Relaxed structures from a DFT study of NH3 adsorbed on fluorinated bixbyite Y2O3(111), with 3.1 bridging F per nm²

They can include metastable forms and reference structures, such as a clean host or a free molecule. Learned potentials proposed many of the starting structures, and made any amorphous part.

A slab (F12H3NO66Y48), relaxed in r2SCAN+rVV10 with the first 43 atoms held:
130
Lattice="14.9658 0 0 -7.4829 12.9608 0 0 0 26" pbc="T T F"
F 4.047 0.017 5.001
F 12.923 3.493 5
F 5.474 9.456 5.006
F 0.049 6.609 5.212
F -1.782 9.61 5.212
F 1.732 9.696 5.212
O 3.622 6.319 5.573
O -3.82 6.661 5.574
O 0.197 12.935 5.573
O 10.936 0.109 5.799
O 9.258 3.16 5.781
O 2.113 3.43 5.799
O 5.593 3.358 5.781
O 7.597 6.435 5.781
O 9.4 9.412 5.8
Y -1.974 5.538 6.064
Y 3.67 8.479 6.064
Y -1.698 11.896 6.064
Y 3.773 2.04 6.223
Y 7.346 2.067 6.154
Y 11.31 2.242 6.223
Y 9.499 5.325 6.154
Y 5.602 5.561 6.154
Y 7.366 8.671 6.223
Y 0 8.637 6.348
Y 1.764 5.469 6.401
Y -3.626 8.694 6.401
Y 1.86 11.75 6.401
Y 0.272 2.369 6.498
Y -5.563 11.536 6.499
Y 5.291 12.004 6.497
O 1.866 0.789 6.745
O 13.347 1.215 6.743
O 7.237 10.947 6.746
O 5.519 0.789 7.097
O 11.52 4.381 7.097
O -0.263 4.499 7.071
O 5.409 7.783 7.095
O 3.713 10.479 7.072
O -3.451 10.934 7.072
O -1.658 7.551 7.281
O 1.77 7.746 7.28
O -0.112 10.617 7.281
O 7.581 2.325 8.294
O 5.705 5.235 8.296
O 9.17 5.41 8.299
O 11.045 1.953 8.457
O 3.651 2.417 8.457
O 7.754 8.588 8.461
O 2.036 5.141 8.611
O -4.037 8.624 8.618
O 2.009 12.15 8.616
O 0.251 2.14 8.719
O -5.749 11.667 8.722
O 5.491 12.101 8.724
Y 2.119 0.93 9.099
Y 13.097 1.363 9.096
Y 7.229 10.66 9.099
Y 5.639 1.332 9.186
Y 10.996 4.217 9.188
Y 5.819 7.412 9.187
Y 0.008 4.317 9.298
Y 7.485 4.322 9.345
Y -3.738 10.796 9.302
Y 3.722 10.796 9.318
Y 9.151 1.234 9.441
Y 3.977 4.416 9.442
Y 1.877 7.265 9.498
Y 9.327 7.311 9.451
Y -2.118 7.706 9.506
Y 0.262 10.947 9.512
O -0.253 6.488 9.873
O 1.971 9.482 9.857
O -1.727 9.933 9.881
O 4.031 0.009 9.998
O 12.945 3.483 9.994
O 5.471 9.469 10
O 7.217 0.07 10.164
O 11.312 6.222 10.172
O 3.933 6.67 10.159
O 5.795 3.222 10.366
O 9.282 3.409 10.369
O 7.378 6.336 10.372
O 13.196 0.882 11.331
O 1.652 1.087 11.332
O 7.605 10.983 11.33
O 9.576 0.861 11.517
O 0.282 4.149 11.53
O 3.45 4.229 11.527
O 9.439 7.854 11.537
O -4.013 10.643 11.536
O 3.714 11.109 11.58
O 1.638 7.373 11.831
O 0.267 10.687 11.849
O -1.855 7.852 11.851
Y -0.267 6.264 12.091
Y 2.172 9.522 12.14
Y -1.898 10.069 12.095
Y -1.749 3.168 12.199
Y 5.616 9.855 12.204
Y -3.861 12.894 12.205
Y 7.483 12.957 12.259
Y 3.666 6.359 12.393
Y -3.774 6.609 12.406
Y 0.126 12.957 12.397
Y 9.372 3.081 12.518
Y 5.462 3.305 12.515
Y 7.623 6.578 12.522
Y 11.307 0.179 12.552
Y 1.972 3.081 12.554
Y 9.179 9.711 12.554
O -2.102 5.212 12.806
O 4.06 8.49 12.799
O -1.912 12.185 12.813
O 7.372 2.212 12.873
O 9.383 5.288 12.886
O 5.713 5.466 12.885
O 11.367 2.334 13.05
O 3.812 1.956 13.064
O 7.283 8.683 13.067
F -0.05 2.031 13.402
F 5.746 11.9 13.408
F -5.694 11.986 13.403
F 2.063 5.124 13.638
F -4.046 8.618 13.632
F 1.985 12.437 13.784
N 1.767 9.738 14.643
H 1.83 10.756 14.728
H 2.581 9.331 15.092
H 0.955 9.44 15.169

A slab (F12H3NO66Y48), relaxed in r2SCAN+rVV10 with the first 43 atoms held:
130
Lattice="14.9658 0 0 -7.4829 12.9608 0 0 0 26" pbc="T T F"
F 4.047 0.017 5.001
F 12.923 3.493 5
F 5.474 9.456 5.006
F 0.049 6.609 5.212
F -1.782 9.61 5.212
F 1.732 9.696 5.212
O 3.622 6.319 5.573
O -3.82 6.661 5.574
O 0.197 12.935 5.573
O 10.936 0.109 5.799
O 9.258 3.16 5.781
O 2.113 3.43 5.799
O 5.593 3.358 5.781
O 7.597 6.435 5.781
O 9.4 9.412 5.8
Y -1.974 5.538 6.064
Y 3.67 8.479 6.064
Y -1.698 11.896 6.064
Y 3.773 2.04 6.223
Y 7.346 2.067 6.154
Y 11.31 2.242 6.223
Y 9.499 5.325 6.154
Y 5.602 5.561 6.154
Y 7.366 8.671 6.223
Y 0 8.637 6.348
Y 1.764 5.469 6.401
Y -3.626 8.694 6.401
Y 1.86 11.75 6.401
Y 0.272 2.369 6.498
Y -5.563 11.536 6.499
Y 5.291 12.004 6.497
O 1.866 0.789 6.745
O 13.347 1.215 6.743
O 7.237 10.947 6.746
O 5.519 0.789 7.097
O 11.52 4.381 7.097
O -0.263 4.499 7.071
O 5.409 7.783 7.095
O 3.713 10.479 7.072
O -3.451 10.934 7.072
O -1.658 7.551 7.281
O 1.77 7.746 7.28
O -0.112 10.617 7.281
O 7.585 2.31 8.299
O 5.707 5.229 8.294
O 9.165 5.398 8.296
O 11.046 1.947 8.461
O 3.655 2.414 8.458
O 7.753 8.587 8.456
O 2.036 5.142 8.616
O -4.047 8.622 8.611
O 2.006 12.141 8.618
O 0.253 2.149 8.724
O -5.751 11.669 8.72
O 5.498 12.101 8.721
Y 2.118 0.932 9.098
Y 13.103 1.365 9.098
Y 7.232 10.657 9.099
Y 5.639 1.325 9.189
Y 10.994 4.211 9.188
Y 5.82 7.407 9.184
Y 0.008 4.334 9.318
Y 7.485 4.314 9.345
Y -3.745 10.791 9.299
Y 3.737 10.797 9.302
Y 3.978 4.415 9.441
Y 9.32 7.304 9.442
Y 9.152 1.224 9.452
Y 1.868 7.256 9.511
Y -2.127 7.698 9.499
Y 0.252 10.938 9.506
O -0.255 6.508 9.857
O 1.985 9.485 9.88
O -1.736 9.931 9.874
O 4.03 0.003 9.995
O 12.95 3.484 10
O 5.477 9.461 9.998
O 7.218 0.049 10.172
O 11.294 6.215 10.16
O 3.937 6.672 10.163
O 5.797 3.214 10.369
O 9.282 3.399 10.373
O 7.377 6.328 10.365
O 13.194 0.879 11.33
O 1.651 1.088 11.331
O 7.601 10.982 11.332
O 9.567 0.855 11.537
O 3.442 4.233 11.517
O 9.422 7.854 11.527
O -4.028 10.638 11.531
O 3.743 11.111 11.535
O 0.283 4.185 11.579
O 1.641 7.382 11.848
O -1.915 7.851 11.832
O 0.247 10.637 11.851
Y -0.321 6.314 12.14
Y 2.188 9.566 12.095
Y -1.922 10.056 12.092
Y -1.754 3.166 12.204
Y 5.617 9.853 12.204
Y -3.863 12.887 12.2
Y 7.482 12.958 12.26
Y 3.677 6.369 12.397
Y -3.807 6.602 12.393
Y 0.13 12.92 12.406
Y 9.37 3.065 12.522
Y 5.467 3.3 12.518
Y 7.616 6.574 12.515
Y 11.306 0.152 12.554
Y 1.987 3.075 12.552
Y 9.168 9.707 12.554
O -2.158 5.195 12.8
O 4.028 8.519 12.813
O -1.916 12.17 12.807
O 7.373 2.186 12.886
O 9.362 5.276 12.885
O 5.715 5.466 12.872
O 3.823 1.945 13.05
O 11.364 2.308 13.066
O 7.273 8.677 13.064
F -0.048 2.03 13.408
F 5.746 11.895 13.403
F -5.697 11.984 13.402
F -4.075 8.607 13.639
F 2.006 12.151 13.632
F 2.298 5.02 13.783
N 0.07 6.562 14.643
H 0.92 6 14.73
H -0.688 6.061 15.094
H 0.217 7.416 15.167
